Relaxed structures from a DFT study of Al on C's site at the double Shockley stacking fault (6,2) on (0001) in SiC (P63mc); 4H polytype

They can include metastable forms, forms that only their symmetry keeps from distorting, and reference structures, such as a clean host or a free molecule. Many lattices were held, and may come from another functional. Learned potentials proposed many of the starting structures, and made any amorphous part.

A periodic cell with the fault and a point defect at one site (1 Al, 143 C and 144 Si atoms, charge -1), relaxed in r2SCAN:
288
Lattice="9.2277 -5.3276 0 0 10.6552 0 -1.538 0.8879 30.1994" pbc="T T T"
Si 9.227 -5.328 0
Si 4.613 -2.664 -0.001
Si 7.688 -2.664 0
Si 3.075 0 0
Si 6.15 0 -0.001
Si 9.227 0 0
Si 1.537 2.664 0
Si 4.613 2.664 0
Si 7.689 2.664 -0.001
Si 3.075 5.328 0
Si 6.151 5.328 -0.001
Si 1.537 7.991 -0.001
C 4.613 -2.664 1.877
C 7.688 -2.663 1.88
C 3.075 -0.001 1.88
C 6.15 0.001 1.878
C 1.537 2.664 1.879
C 4.614 2.664 1.88
C 7.689 2.664 1.877
C -0.002 5.328 1.88
C 3.076 5.328 1.88
C 6.152 5.328 1.878
C 1.537 7.99 1.878
C -0.001 10.654 1.88
Si 7.689 -4.44 2.514
Si 6.148 -1.774 2.512
Si 1.537 0.887 2.513
Si 4.613 0.888 2.514
Si 7.686 0.889 2.512
Si -0.002 3.552 2.513
Si 3.075 3.552 2.513
Si 6.153 3.554 2.513
Si 1.537 6.216 2.514
Si 4.615 6.217 2.512
Si -0.001 8.877 2.512
Si 3.074 8.877 2.513
C 7.689 -4.439 4.399
C 6.146 -1.772 4.395
C 1.537 0.886 4.396
C 4.612 0.888 4.399
C 7.683 0.891 4.395
C -0.003 3.553 4.396
C 3.076 3.553 4.396
C 6.155 3.555 4.396
C 1.537 6.215 4.399
C 4.618 6.218 4.395
C -0.001 8.874 4.395
C 3.074 8.874 4.396
Si 4.613 -2.664 5.031
Si 7.683 -2.659 5.021
Si 3.073 -0.007 5.021
Si 6.148 0.001 5.032
Si 1.536 2.664 5.024
Si 4.618 2.668 5.021
Si 7.688 2.664 5.031
Si -0.008 5.331 5.021
Si 3.081 5.331 5.021
Si 6.152 5.329 5.032
Si 1.537 7.989 5.032
Si 0 10.648 5.021
C 4.612 -2.664 6.911
C 7.675 -2.657 6.891
C 3.075 -0.014 6.892
C 6.149 0.001 6.913
C 1.536 2.664 6.902
C 4.625 2.671 6.892
C 7.688 2.664 6.911
C -0.014 5.335 6.891
C 3.087 5.335 6.891
C 6.151 5.328 6.913
C 1.536 7.99 6.913
C -0.002 10.641 6.892
Si 1.536 -0.888 7.547
Si 7.689 -0.888 7.547
Si -0.029 1.76 7.505
Si 3.101 1.76 7.506
Si 4.612 4.439 7.547
Si 1.536 4.471 7.505
Si 4.613 -0.89 7.552
Si 6.152 1.776 7.552
Si 7.688 4.438 7.552
Si -0.003 7.105 7.552
Si 3.076 7.105 7.552
Si 6.149 7.104 7.552
C 1.537 -0.887 9.441
C 4.617 -0.893 9.441
C 7.69 -0.889 9.441
C -0.05 1.747 9.361
C 3.125 1.747 9.362
C 6.157 1.775 9.441
C 4.612 4.439 9.441
C 7.685 4.435 9.441
C 1.537 4.497 9.361
C -0.003 7.108 9.441
C 3.077 7.108 9.441
C 6.145 7.102 9.441
Si 1.537 2.664 9.8
Si 4.613 -2.664 10.081
Si 7.686 -2.665 10.073
Si 3.078 -0.002 10.073
Si 6.15 0 10.077
Si 4.616 2.662 10.073
Si 7.689 2.663 10.081
Si -0.001 5.33 10.073
Si 3.076 5.33 10.073
Si 6.152 5.328 10.077
Si 1.537 7.99 10.077
Si -0.003 10.653 10.073
C 4.614 -2.664 11.968
C 7.593 -2.665 11.962
C 3.124 -0.084 11.962
C 6.145 0.003 11.966
Al 1.538 2.663 11.981
C 4.71 2.663 11.963
C 7.689 2.663 11.968
C 6.158 5.331 11.966
C -0.048 5.41 11.962
C 3.124 5.411 11.962
C 1.537 7.983 11.966
C -0.049 10.571 11.963
Si 7.694 -4.437 12.592
Si 6.11 -1.767 12.594
Si 4.609 0.89 12.592
Si 7.661 0.918 12.594
Si 6.193 3.561 12.593
Si 1.538 6.209 12.591
Si 4.643 6.246 12.593
Si -0.013 8.837 12.594
Si 3.088 8.838 12.593
Si 1.537 0.61 12.703
Si -0.241 3.689 12.703
Si 3.316 3.69 12.703
C 7.697 -4.436 14.488
C 6.142 -1.768 14.496
C 4.608 0.891 14.488
C 7.677 0.892 14.496
C 6.163 3.56 14.496
C 1.538 6.207 14.488
C 4.628 6.22 14.496
C 0.003 8.865 14.496
C 3.074 8.864 14.496
C 1.539 0.828 14.585
C -0.051 3.58 14.586
C 3.127 3.58 14.585
Si 6.159 -3.544 15.116
Si 4.604 -0.888 15.115
Si 0.002 1.776 15.124
Si 3.075 1.775 15.124
Si 6.146 1.784 15.115
Si 1.538 4.437 15.124
Si 7.701 4.44 15.115
Si -0.004 7.093 15.115
Si 3.08 7.092 15.115
Si 7.661 -0.872 15.161
Si 4.644 4.456 15.16
Si 1.539 9.732 15.161
C 6.158 -3.549 17.012
C 4.609 -0.887 17.012
C 7.668 -0.876 17.045
C 0 1.774 17.021
C 3.079 1.774 17.021
C 6.148 1.779 17.012
C 1.539 4.44 17.021
C 7.697 4.441 17.012
C 4.638 4.451 17.045
C 0 7.096 17.012
C 3.078 7.095 17.011
C 1.54 9.74 17.045
Si 4.615 -2.665 17.629
Si 7.691 -2.66 17.639
Si 0.006 -0.004 17.639
Si 3.073 -0.004 17.639
Si 6.139 0.007 17.646
Si 1.539 2.662 17.634
Si 4.616 2.668 17.639
Si 7.691 2.663 17.629
Si -0.003 5.324 17.639
Si 3.082 5.324 17.639
Si 6.167 5.334 17.646
Si 1.539 7.974 17.646
C 4.615 -2.665 19.523
C 7.69 -2.664 19.531
C 0.002 -0.001 19.53
C 3.077 -0.002 19.53
C 6.145 0.004 19.535
C 1.539 2.662 19.528
C 4.615 2.664 19.53
C 7.691 2.663 19.523
C 0 5.326 19.53
C 3.078 5.326 19.53
C 6.161 5.332 19.535
C 1.539 7.981 19.534
Si 6.151 -1.775 20.146
Si 1.539 0.887 20.148
Si 7.689 0.888 20.146
Si 0.001 3.551 20.147
Si 3.076 3.55 20.147
Si 6.154 3.553 20.146
Si 4.617 6.215 20.146
Si 0.002 8.876 20.146
Si 3.076 8.876 20.146
Si 7.694 -4.438 20.152
Si 4.611 0.889 20.152
Si 1.539 6.21 20.152
C 7.692 -4.439 22.039
C 6.151 -1.776 22.035
C 1.538 0.888 22.036
C 4.612 0.889 22.039
C 7.689 0.888 22.035
C 0 3.551 22.036
C 3.076 3.551 22.036
C 6.153 3.552 22.035
C 1.538 6.213 22.039
C 4.615 6.216 22.035
C 0 8.878 22.035
C 3.076 8.878 22.035
Si 6.152 -3.552 22.661
Si 1.538 -0.889 22.66
Si 4.613 -0.888 22.661
Si 7.69 -0.888 22.66
Si 0.001 1.776 22.663
Si 3.075 1.776 22.663
Si 6.151 1.776 22.661
Si 1.538 4.438 22.663
Si 4.614 4.44 22.66
Si 7.69 4.44 22.661
Si 0 7.103 22.661
Si 3.076 7.102 22.661
C 6.151 -3.551 24.553
C 1.537 -0.888 24.552
C 4.613 -0.888 24.553
C 7.689 -0.888 24.553
C 0 1.776 24.554
C 3.075 1.776 24.554
C 6.151 1.776 24.553
C 1.537 4.439 24.554
C 4.613 4.44 24.552
C 7.689 4.44 24.553
C -0.001 7.104 24.553
C 3.075 7.103 24.553
Si 7.689 -4.439 25.174
Si 3.076 -1.776 25.173
Si 6.151 -1.776 25.173
Si 1.538 0.888 25.174
Si 4.614 0.888 25.173
Si 7.689 0.888 25.173
Si 0 3.552 25.174
Si 3.076 3.552 25.174
Si 6.151 3.552 25.173
Si 1.537 6.215 25.173
Si 4.613 6.216 25.173
Si -0.001 8.879 25.173
C 7.689 -4.44 27.057
C 3.075 -1.776 27.056
C 6.151 -1.776 27.057
C 1.537 0.888 27.057
C 4.613 0.888 27.057
C 7.689 0.888 27.057
C -0.001 3.552 27.058
C 3.075 3.552 27.057
C 6.151 3.552 27.057
C 1.537 6.216 27.057
C 4.613 6.216 27.057
C -0.001 8.879 27.057
Si 4.613 -2.664 27.687
Si 7.689 -2.664 27.687
Si -0.001 0 27.687
Si 3.075 0 27.687
Si 6.151 0 27.687
Si 1.537 2.664 27.687
Si 4.613 2.664 27.687
Si 7.689 2.664 27.687
Si -0.001 5.328 27.687
Si 3.075 5.328 27.687
Si 6.151 5.328 27.687
Si 1.537 7.992 27.687
C 4.613 -2.664 29.574
C 7.689 -2.664 29.575
C -0.001 0 29.575
C 3.075 0 29.574
C 6.151 0 29.575
C 1.537 2.664 29.575
C 4.613 2.664 29.574
C 7.689 2.664 29.574
C -0.001 5.328 29.575
C 3.075 5.328 29.575
C 6.151 5.328 29.574
C 1.537 7.991 29.574

A periodic cell with the fault and a point defect at one site (1 Al, 143 C and 144 Si atoms, charge -1), relaxed in r2SCAN:
288
Lattice="9.2277 -5.3276 0 0 10.6552 0 -1.538 0.8879 30.1994" pbc="T T T"
Si 7.647 -2.65 0.008
Si 0.014 0.007 0.002
Si 6.14 0.007 0.002
Si 9.195 0.031 0.008
Si 7.734 2.677 0.008
Si 3.077 5.313 0.002
Si 6.186 5.359 0.008
Si 1.529 7.947 0.008
Si 4.625 7.947 0.008
Si 3.077 -0.27 0.121
Si 1.305 2.799 0.121
Si 4.849 2.799 0.121
C 7.68 -2.654 1.91
C 0.009 0.004 1.901
C 6.146 0.004 1.901
C 7.703 2.673 1.91
C -0.013 5.333 1.91
C 3.078 5.319 1.901
C 6.168 5.333 1.91
C 1.542 7.976 1.91
C 4.613 7.976 1.91
C 3.077 -0.059 2
C 1.489 2.693 2
C 4.666 2.693 2
Si 7.697 -4.43 2.534
Si 6.142 -1.776 2.534
Si 1.541 0.888 2.542
Si 4.614 0.888 2.542
Si 7.685 0.898 2.535
Si 3.077 3.55 2.542
Si 1.534 6.205 2.535
Si 4.621 6.205 2.535
Si 0.013 8.879 2.535
Si -0.03 3.57 2.579
Si 6.184 3.569 2.579
Si 3.077 8.843 2.579
C 7.696 -4.433 4.436
C 6.145 -1.775 4.437
C 1.539 0.888 4.442
C 4.616 0.887 4.443
C 7.686 0.895 4.437
C 3.077 3.552 4.443
C 1.536 6.208 4.437
C 4.619 6.208 4.437
C 0.01 8.88 4.437
C -0.022 3.565 4.467
C 6.176 3.564 4.467
C 3.078 8.853 4.467
Si 7.682 -2.66 5.065
Si 0.004 0.002 5.055
Si 3.077 -0.007 5.054
Si 6.15 0.002 5.055
Si 1.533 2.667 5.054
Si 4.621 2.667 5.054
Si 7.701 2.668 5.065
Si -0.007 5.334 5.065
Si 3.078 5.324 5.055
Si 6.162 5.333 5.065
Si 1.539 7.981 5.065
Si 4.616 7.981 5.065
C 0 0 6.946
C 3.077 -0.002 6.946
C 6.153 0 6.946
C 1.537 2.665 6.946
C 4.616 2.665 6.946
C 3.077 5.329 6.946
C 4.618 -2.667 6.953
C 7.686 -2.665 6.953
C 7.695 2.663 6.953
C -0.001 5.333 6.953
C 6.154 5.333 6.953
C 1.535 7.988 6.953
Si 6.153 -3.552 7.581
Si 1.539 -0.889 7.571
Si 4.615 -0.889 7.571
Si 7.69 -0.887 7.574
Si 0 1.776 7.571
Si 3.077 1.776 7.568
Si 6.153 1.776 7.571
Si 1.538 4.441 7.571
Si 4.615 4.441 7.571
Si 7.691 4.44 7.574
Si 0.001 7.104 7.581
Si 3.077 7.103 7.574
C 6.152 -3.551 9.472
C 1.538 -0.888 9.465
C 4.614 -0.888 9.465
C 7.69 -0.888 9.467
C 0 1.776 9.465
C 3.076 1.776 9.463
C 6.152 1.776 9.465
C 1.538 4.44 9.465
C 4.614 4.44 9.465
C 7.69 4.44 9.467
C 0 7.104 9.472
C 3.076 7.104 9.467
Si 4.614 -2.663 10.087
Si 7.691 -2.663 10.087
Si 0.001 0 10.085
Si 3.076 0.001 10.084
Si 6.152 0 10.085
Si 1.539 2.664 10.084
Si 4.614 2.664 10.084
Si 7.69 2.664 10.087
Si 0.001 5.327 10.087
Si 3.076 5.328 10.085
Si 6.152 5.328 10.087
Si 1.539 7.992 10.087
C 4.614 -2.663 11.972
C 7.691 -2.663 11.972
C 0.001 0 11.971
C 3.076 0 11.97
C 6.152 0 11.971
C 1.539 2.664 11.971
C 4.614 2.664 11.97
C 7.69 2.664 11.972
C 0.001 5.327 11.972
C 3.076 5.328 11.971
C 6.152 5.328 11.972
C 1.539 7.992 11.972
Si 7.69 -4.439 12.595
Si 3.076 -1.775 12.595
Si 6.152 -1.775 12.595
Si 1.538 0.888 12.594
Si 4.614 0.888 12.594
Si 7.69 0.888 12.595
Si 0.001 3.552 12.595
Si 3.076 3.552 12.594
Si 6.152 3.552 12.595
Si 1.539 6.216 12.595
Si 4.614 6.216 12.595
Si 0 8.88 12.595
C 7.69 -4.439 14.479
C 3.076 -1.775 14.48
C 6.152 -1.775 14.479
C 1.538 0.888 14.479
C 4.614 0.888 14.479
C 7.69 0.888 14.479
C 0.001 3.552 14.48
C 3.076 3.552 14.479
C 6.152 3.552 14.479
C 1.538 6.216 14.479
C 4.614 6.216 14.479
C 0 8.88 14.479
Si 6.152 -3.551 15.104
Si 1.538 -0.887 15.104
Si 4.614 -0.887 15.104
Si 7.69 -0.888 15.104
Si 0 1.776 15.104
Si 3.076 1.776 15.104
Si 6.152 1.776 15.104
Si 1.538 4.44 15.104
Si 4.614 4.44 15.104
Si 7.69 4.44 15.104
Si 0 7.104 15.104
Si 3.076 7.104 15.104
C 6.152 -3.552 16.986
C 1.538 -0.887 16.987
C 4.614 -0.887 16.986
C 7.69 -0.888 16.987
C 0 1.776 16.987
C 3.076 1.776 16.987
C 6.152 1.776 16.986
C 1.538 4.44 16.987
C 4.614 4.44 16.987
C 7.69 4.44 16.986
C 0 7.104 16.986
C 3.076 7.104 16.986
Si 4.614 -2.663 17.611
Si 7.69 -2.664 17.614
Si 0 0 17.614
Si 3.076 0 17.614
Si 6.152 0 17.613
Si 1.538 2.664 17.614
Si 4.614 2.664 17.614
Si 7.69 2.664 17.611
Si 0 5.328 17.614
Si 3.076 5.328 17.614
Si 6.152 5.328 17.613
Si 1.538 7.992 17.613
C 4.613 -2.663 19.489
C 7.688 -2.663 19.494
C -0.002 0 19.494
C 3.076 0 19.494
C 6.151 0.001 19.493
C 1.537 2.665 19.494
C 4.614 2.665 19.494
C 7.689 2.665 19.489
C -0.001 5.33 19.494
C 3.075 5.33 19.494
C 6.151 5.328 19.493
C 1.537 7.993 19.493
Si 7.688 -4.439 20.123
Si 3.077 -1.776 20.121
Si 6.148 -1.776 20.121
Si 1.537 0.888 20.122
Si 4.614 0.888 20.123
Si 7.688 0.891 20.121
Si -0.002 3.553 20.122
Si 3.076 3.553 20.122
Si 6.153 3.552 20.121
Si 1.537 6.218 20.123
Si 4.613 6.219 20.121
Si -0.003 8.879 20.121
C 6.146 -1.775 21.998
C 1.537 0.885 21.999
C 4.615 0.888 22.001
C 7.687 0.894 21.998
C -0.004 3.555 21.999
C 3.078 3.555 21.999
C 6.156 3.552 21.998
C 1.537 6.219 22.001
C 4.615 6.222 21.998
C 7.687 6.216 22.001
C -0.004 8.877 21.998
C 3.078 8.877 21.998
Si 6.152 -3.549 22.641
Si 4.61 -0.886 22.641
Si 7.678 -0.881 22.626
Si -0.004 1.776 22.632
Si 3.077 1.776 22.632
Si 6.149 1.779 22.641
Si 1.537 4.444 22.632
Si 4.623 4.447 22.626
Si 7.691 4.441 22.641
Si -0.002 7.103 22.641
Si 3.076 7.103 22.641
Si 1.537 9.756 22.626
C 6.156 -3.546 24.529
C 4.607 -0.886 24.529
C 7.667 -0.874 24.497
C -0.002 1.776 24.511
C 3.077 1.776 24.511
C 6.147 1.782 24.529
C 1.538 4.443 24.511
C 7.696 4.442 24.529
C 4.636 4.453 24.496
C -0.003 7.098 24.529
C 3.078 7.098 24.529
C 1.538 9.742 24.496
Si 1.538 0.859 25.113
Si -0.026 3.567 25.112
Si 3.101 3.567 25.113
Si 7.696 -4.435 25.163
Si 6.147 -1.769 25.158
Si 4.607 0.892 25.163
Si 7.682 0.889 25.158
Si 6.156 3.559 25.158
Si 1.538 6.209 25.163
Si 4.621 6.217 25.158
Si 0.003 8.873 25.158
Si 3.073 8.873 25.158
C 6.144 -1.768 27.041
C 1.538 0.829 26.957
C 7.68 0.892 27.041
C -0.051 3.582 26.957
C 3.128 3.582 26.957
C 6.16 3.56 27.041
C 4.625 6.219 27.041
C 0.003 8.869 27.041
C 3.074 8.869 27.041
C 7.7 -4.434 27.052
C 4.605 0.894 27.052
C 1.538 6.205 27.052
Si 1.538 2.664 27.39
Si 4.615 -2.663 27.686
Si 7.687 -2.65 27.681
Si 3.066 -0.009 27.681
Si 6.144 0.005 27.687
Si 4.618 2.678 27.681
Si 7.69 2.664 27.685
Si -0.013 5.324 27.681
Si 3.09 5.324 27.681
Si 6.161 5.333 27.687
Si 1.539 7.982 27.687
Si 0.011 10.646 27.681
C 4.615 -2.664 29.58
C 7.594 -2.656 29.577
C 3.118 -0.087 29.577
C 6.14 0.007 29.582
Al 1.539 2.664 29.59
C 4.711 2.672 29.577
C 7.691 2.664 29.58
C 6.165 5.335 29.582
C -0.054 5.407 29.577
C 3.132 5.407 29.577
C 1.539 7.977 29.582
C -0.041 10.568 29.577

A periodic cell with the fault and a point defect at one site (1 Al, 143 C and 144 Si atoms, charge -1), relaxed in r2SCAN:
288
Lattice="9.2277 -5.3276 0 0 10.6552 0 -1.538 0.8879 30.1994" pbc="T T T"
Si 4.615 -2.664 0.006
Si 7.689 -2.666 0.004
Si 3.08 -0.001 0.004
Si 6.151 0.001 0.009
Si 4.617 2.662 0.004
Si 7.691 2.664 0.006
Si 0.002 5.33 0.004
Si 3.077 5.33 0.004
Si 6.155 5.329 0.009
Si 9.226 5.327 0.004
Si 1.539 7.99 0.009
C 4.615 -2.663 1.889
C 7.595 -2.666 1.895
C 3.127 -0.081 1.894
C 6.146 0.004 1.899
Al 1.539 2.664 1.88
C 4.711 2.662 1.894
C 7.691 2.664 1.889
C 6.16 5.332 1.899
C -0.045 5.412 1.894
C 3.123 5.412 1.894
C 1.539 7.984 1.899
C -0.049 10.573 1.894
Si 7.696 -4.437 2.534
Si 6.11 -1.77 2.525
Si 4.61 0.891 2.534
Si 7.665 0.923 2.525
Si 6.196 3.558 2.524
Si 1.539 6.21 2.534
Si 4.642 6.25 2.525
Si -0.016 8.839 2.525
Si 3.094 8.84 2.524
Si 8.997 -1.642 2.627
Si 1.539 0.62 2.627
Si 3.309 3.686 2.626
C 7.699 -4.435 4.438
C 6.14 -1.772 4.431
C 4.606 0.893 4.438
C 7.681 0.897 4.431
C 6.165 3.556 4.431
C 1.539 6.206 4.438
C 4.624 6.225 4.431
C -0.002 8.867 4.431
C 3.08 8.867 4.431
C 1.539 0.828 4.51
C -0.051 3.582 4.51
C 3.129 3.582 4.51
Si 1.539 2.664 5.018
Si 4.615 -2.664 5.058
Si 7.67 -2.659 5.081
Si 3.083 -0.02 5.081
Si 6.148 0.003 5.051
Si 4.635 2.669 5.081
Si 7.691 2.664 5.058
Si -0.013 5.343 5.081
Si 3.091 5.343 5.081
Si 6.158 5.331 5.05
Si 1.539 7.986 5.051
Si -0.005 10.635 5.081
C 6.154 0 6.947
C 1.538 2.664 6.936
C 6.15 5.327 6.947
C 1.538 7.994 6.947
C 4.614 -2.663 6.952
C 7.678 -2.669 6.966
C 3.087 -0.007 6.966
C 4.626 2.658 6.966
C 7.69 2.664 6.952
C 0 5.341 6.966
C 3.077 5.341 6.966
C -0.011 10.649 6.966
Si 1.538 -0.887 7.576
Si 4.621 -0.89 7.582
Si 7.69 -0.887 7.576
Si 0.001 1.777 7.571
Si 3.076 1.776 7.571
Si 6.158 1.772 7.582
Si 1.538 4.44 7.571
Si 4.614 4.44 7.576
Si 7.683 4.438 7.582
Si 0.002 7.111 7.583
Si 3.075 7.111 7.582
Si 6.146 7.099 7.582
C 1.538 -0.887 9.472
C 4.618 -0.889 9.476
C 7.689 -0.887 9.472
C 0 1.777 9.469
C 3.075 1.777 9.469
C 6.155 1.774 9.476
C 1.537 4.44 9.469
C 4.613 4.44 9.472
C 7.685 4.439 9.476
C 0 7.109 9.477
C 3.075 7.109 9.476
C 6.148 7.101 9.476
Si 4.613 -2.663 10.094
Si 7.689 -2.664 10.087
Si -0.001 0.001 10.087
Si 3.077 0.001 10.087
Si 6.154 -0.001 10.093
Si 1.538 2.664 10.087
Si 4.614 2.663 10.087
Si 7.689 2.665 10.094
Si 0.001 5.329 10.087
Si 3.075 5.329 10.087
Si 6.149 5.327 10.093
Si 1.538 7.995 10.093
C 4.613 -2.663 11.981
C 7.689 -2.664 11.977
C -0.001 0.001 11.976
C 3.076 0.001 11.977
C 6.152 0 11.98
C 1.538 2.664 11.977
C 4.614 2.664 11.977
C 7.69 2.664 11.981
C 0 5.328 11.977
C 3.075 5.328 11.976
C 6.151 5.328 11.98
C 1.538 7.993 11.98
Si 7.69 -4.439 12.599
Si 3.076 -1.775 12.6
Si 6.152 -1.776 12.6
Si 1.538 0.888 12.598
Si 4.614 0.888 12.599
Si 7.69 0.888 12.6
Si 0 3.552 12.598
Si 3.076 3.552 12.598
Si 6.151 3.552 12.6
Si 1.538 6.216 12.599
Si 4.613 6.216 12.6
Si 0 8.881 12.6
C 7.69 -4.439 14.486
C 3.076 -1.775 14.487
C 6.152 -1.776 14.487
C 1.538 0.888 14.485
C 4.614 0.888 14.486
C 7.69 0.888 14.487
C 0 3.552 14.485
C 3.076 3.552 14.485
C 6.151 3.552 14.487
C 1.538 6.216 14.486
C 4.613 6.215 14.486
C 0 8.88 14.487
Si 6.151 -3.552 15.109
Si 1.538 -0.887 15.109
Si 4.614 -0.888 15.109
Si 7.69 -0.888 15.109
Si 0 1.776 15.108
Si 3.076 1.776 15.108
Si 6.152 1.776 15.109
Si 1.538 4.44 15.108
Si 4.613 4.44 15.109
Si 7.689 4.44 15.109
Si 0 7.104 15.109
Si 3.075 7.104 15.109
C 6.152 -3.552 16.993
C 1.538 -0.887 16.993
C 4.614 -0.888 16.993
C 7.69 -0.888 16.994
C 0 1.776 16.993
C 3.076 1.776 16.992
C 6.152 1.776 16.993
C 1.538 4.44 16.993
C 4.614 4.44 16.993
C 7.69 4.44 16.993
C 0 7.104 16.993
C 3.076 7.104 16.993
Si 4.614 -2.664 17.617
Si 7.689 -2.664 17.618
Si 0 0 17.618
Si 3.076 0 17.617
Si 6.152 0 17.618
Si 1.538 2.664 17.618
Si 4.614 2.664 17.617
Si 7.69 2.664 17.618
Si 0 5.328 17.618
Si 3.076 5.328 17.618
Si 6.152 5.328 17.618
Si 1.538 7.992 17.618
C 4.613 -2.663 19.499
C 7.689 -2.663 19.501
C -0.001 0.001 19.501
C 3.075 0.001 19.499
C 6.151 0.001 19.501
C 1.538 2.664 19.501
C 4.613 2.664 19.499
C 7.689 2.664 19.499
C 0 5.328 19.501
C 3.075 5.328 19.501
C 6.151 5.328 19.5
C 1.537 7.992 19.5
Si 7.689 -4.439 20.127
Si 3.075 -1.775 20.125
Si 6.151 -1.775 20.127
Si 1.538 0.888 20.127
Si 4.613 0.889 20.126
Si 7.689 0.889 20.127
Si -0.001 3.552 20.127
Si 3.076 3.552 20.127
Si 6.151 3.552 20.125
Si 1.537 6.217 20.127
Si 4.613 6.216 20.126
Si -0.001 8.88 20.126
C 7.689 -4.44 22.007
C 3.075 -1.775 22.004
C 6.15 -1.775 22.007
C 1.538 0.888 22.007
C 4.612 0.889 22.005
C 7.688 0.89 22.007
C -0.001 3.553 22.006
C 3.076 3.553 22.007
C 6.151 3.553 22.004
C 1.538 6.217 22.007
C 4.614 6.217 22.005
C -0.001 8.879 22.005
Si 6.151 -3.551 22.641
Si 4.611 -0.886 22.64
Si 7.688 -0.887 22.64
Si -0.001 1.776 22.64
Si 3.076 1.777 22.641
Si 6.149 1.778 22.64
Si 1.538 4.441 22.64
Si 4.616 4.442 22.639
Si 7.689 4.438 22.64
Si -0.001 7.105 22.642
Si 3.078 7.106 22.64
Si 1.537 9.765 22.639
C 6.152 -3.551 24.527
C 4.609 -0.884 24.523
C 7.688 -0.886 24.523
C 0 1.774 24.523
C 3.075 1.777 24.527
C 6.146 1.779 24.523
C 1.54 4.441 24.523
C 4.619 4.444 24.523
C 7.69 4.434 24.523
C 0 7.103 24.527
C 3.081 7.107 24.523
C 1.538 9.762 24.523
Si 6.146 -1.771 25.148
Si 1.537 0.881 25.148
Si 7.683 0.891 25.148
Si 3.082 3.557 25.148
Si 1.546 6.219 25.149
Si 7.691 6.208 25.148
Si 3.076 -1.775 25.159
Si 4.612 0.89 25.16
Si 0 3.552 25.15
Si 6.152 3.552 25.159
Si 4.616 6.217 25.16
Si 0 8.877 25.16
C 3.077 -1.776 27.04
C 6.139 -1.768 27.019
C 1.539 0.873 27.019
C 4.613 0.889 27.041
C 7.677 0.896 27.019
C 0.001 3.552 27.028
C 3.09 3.559 27.019
C 6.153 3.552 27.04
C 1.552 6.223 27.019
C 4.617 6.217 27.041
C 7.691 6.2 27.019
C 0.001 8.877 27.041
Si 7.662 -2.68 27.631
Si 1.567 2.647 27.631
Si 0.001 5.361 27.631
Si 4.613 -2.663 27.681
Si 0.001 0 27.677
Si 3.078 -0.002 27.681
Si 6.152 0 27.677
Si 4.617 2.664 27.681
Si 7.69 2.665 27.681
Si 3.077 5.328 27.677
Si 6.152 5.326 27.681
Si 1.54 7.993 27.681
C 7.639 -2.694 29.486
C 1.591 2.634 29.485
C 0.001 5.388 29.486
C 0.001 0.001 29.573
C 3.081 -0.004 29.57
C 6.154 -0.001 29.573
C 4.62 2.663 29.57
C 7.689 2.669 29.57
C 3.076 5.327 29.572
C 6.15 5.324 29.57
C 1.541 7.996 29.57
C 4.61 7.991 29.57
Si 0.001 3.552 29.908
